Relaxed structures: Fm-3m ErAs(100) on P4/mmm TaRu(101)

5 cells of ErAs(100) on 6 of TaRu(101), with [031] along [10-1]; the film is strained by +0.6% and +0.2% in the plane and +0.1% along its normal. The learned potential PET-MAD placed the film on the substrate, for up to three pairs of terminations. DFT then relaxed up to 6 Å on each side of the interface, with the rest of the substrate held and the rest of the film rigid, and the same atoms of each slab alone.

The interface (25 As, 25 Er, 36 Ru and 36 Ta atoms), relaxed in r2SCAN+rVV10:
122
Lattice="0 9.0917 0 -9.1255 0 0 0 0 40.32" pbc="T T F"
Ta -6.083 3.039 7.378
Ta -3.041 3.039 7.378
Ta 0.001 3.039 7.378
Ta -6.083 7.585 7.378
Ta -3.041 7.585 7.378
Ta 0.001 7.585 7.378
Ru -7.602 0.77 7.589
Ru -4.56 0.77 7.589
Ru -1.518 0.77 7.589
Ru -7.602 5.316 7.589
Ru -4.56 5.316 7.589
Ru -1.518 5.316 7.589
Ta -6.084 0.764 9.629
Ta -3.042 0.764 9.629
Ta 0 0.764 9.629
Ru -7.606 3.041 9.642
Ru -4.564 3.041 9.642
Ru -1.523 3.041 9.642
Ta -6.084 5.31 9.629
Ta -3.042 5.31 9.629
Ta 0 5.31 9.629
Ru -7.606 7.587 9.642
Ru -4.564 7.587 9.642
Ru -1.523 7.587 9.642
Ru -7.605 0.712 11.908
Ru -4.563 0.712 11.908
Ru -1.521 0.712 11.908
Ta -6.084 2.985 11.908
Ta -3.042 2.985 11.908
Ta 0 2.985 11.908
Ru -7.605 5.258 11.908
Ru -4.563 5.258 11.908
Ru -1.521 5.258 11.908
Ta -6.084 7.531 11.908
Ta -3.042 7.531 11.908
Ta 0 7.531 11.908
Ru -7.608 2.938 14.03
Ru -4.574 2.972 14.025
Ru -1.526 2.974 14.029
Ru -7.604 7.522 14.024
Ru -4.564 7.505 14.032
Ru -1.523 7.493 14.012
Ta -0.015 0.62 14.244
Ta -9.119 5.168 14.242
Ta -6.066 0.634 14.257
Ta -3.034 0.623 14.256
Ta -6.1 5.169 14.26
Ta -3.046 5.181 14.257
Ta -3.084 2.456 16.339
Ta -6.068 7.024 16.35
Ta -6.097 2.451 16.444
Ta -0.009 2.472 16.413
Ta -3.043 7.013 16.442
Ta -0.012 7.001 16.401
Ru -1.516 0.102 16.547
Ru -7.619 0.165 16.532
Ru -1.515 4.723 16.548
Ru -4.563 0.135 16.564
Ru -7.636 4.646 16.555
Ru -4.579 4.686 16.562
Ru -1.505 2.416 18.475
Ru -7.651 6.975 18.473
Ru -4.551 2.356 18.638
Ta -6.165 0.117 18.706
Ta -2.973 0.204 18.709
Ru -7.608 2.495 18.664
Ta -3.037 4.555 18.651
Ta -6.133 4.86 18.653
Ru -1.545 6.844 18.678
Ru -4.593 7.002 18.65
Ta 0 0.149 18.819
Ta -0.014 4.695 18.923
As -1.76 8.338 20.936
As -7.381 0.982 20.966
As -3.686 2.913 21.087
As -5.44 6.388 21.112
Er -0.972 2.074 21.266
Er -8.151 7.261 21.262
Er -4.573 0.102 21.372
Er -6.437 3.64 21.403
Er -2.691 5.677 21.425
As -0.002 4.667 21.494
As -4.568 0.109 24.129
Er -7.327 1.007 24.147
As -0.925 1.915 24.103
Er -3.667 2.841 24.11
Er -5.475 6.467 24.11
As -8.215 7.399 24.105
As -6.39 3.725 24.167
Er -0.004 4.657 24.206
As -2.745 5.585 24.172
Er -1.812 8.307 24.151
Er -4.571 0.108 26.985
As -7.308 1.018 26.985
Er -0.92 1.927 26.985
As -3.658 2.836 26.985
Er -6.396 3.745 26.985
As -0.008 4.654 26.985
Er -2.745 5.563 26.985
As -5.483 6.473 26.985
Er -8.221 7.382 26.985
As -1.833 8.291 26.985
As -4.572 0.11 29.872
Er -7.308 1.019 29.905
As -0.921 1.928 29.872
Er -3.658 2.837 29.905
As -6.397 3.747 29.872
Er -0.008 4.656 29.905
As -2.747 5.565 29.872
Er -5.483 6.474 29.905
As -8.222 7.383 29.872
Er -1.833 8.292 29.905
Er -4.572 0.112 32.704
Er -0.922 1.93 32.704
Er -6.398 3.748 32.704
Er -2.747 5.567 32.704
Er -8.223 7.385 32.704
As -7.308 1.021 32.851
As -3.658 2.839 32.851
As -0.008 4.657 32.851
As -5.483 6.476 32.851
As -1.833 8.294 32.851

The strained slab of Fm-3m ErAs(100) alone (25 As and 25 Er atoms), relaxed in r2SCAN+rVV10:
50
Lattice="0 9.0917 0 -9.1255 0 0 0 0 25.6" pbc="T T F"
As -7.34 0.996 7.019
As -3.69 2.814 7.019
As -0.039 4.633 7.019
As -5.515 6.451 7.019
As -1.865 8.269 7.019
Er -4.602 0.087 7.182
Er -0.952 1.905 7.182
Er -6.428 3.724 7.182
Er -2.777 5.542 7.182
Er -8.253 7.36 7.182
Er -7.34 0.996 9.926
Er -3.689 2.814 9.926
Er -0.039 4.633 9.926
Er -5.515 6.451 9.926
Er -1.865 8.269 9.926
As -4.602 0.087 9.957
As -0.952 1.905 9.957
As -6.427 3.723 9.957
As -2.777 5.542 9.957
As -8.252 7.36 9.957
Er -4.602 0.086 12.801
As -7.34 0.996 12.801
Er -0.952 1.905 12.801
As -3.689 2.814 12.801
Er -6.427 3.723 12.801
As -0.039 4.632 12.801
Er -2.777 5.542 12.801
As -5.515 6.451 12.801
Er -8.252 7.36 12.801
As -1.864 8.269 12.801
As -4.603 0.088 15.688
Er -7.34 0.997 15.721
As -0.953 1.906 15.688
Er -3.69 2.815 15.721
As -6.428 3.725 15.688
Er -0.039 4.634 15.721
As -2.778 5.543 15.688
Er -5.515 6.452 15.721
As -8.253 7.361 15.688
Er -1.865 8.27 15.721
Er -4.604 0.09 18.52
Er -0.954 1.908 18.52
Er -6.429 3.727 18.52
Er -2.779 5.545 18.52
Er -8.254 7.363 18.52
As -7.339 0.999 18.667
As -3.689 2.817 18.667
As -0.039 4.636 18.667
As -5.514 6.454 18.667
As -1.864 8.272 18.667
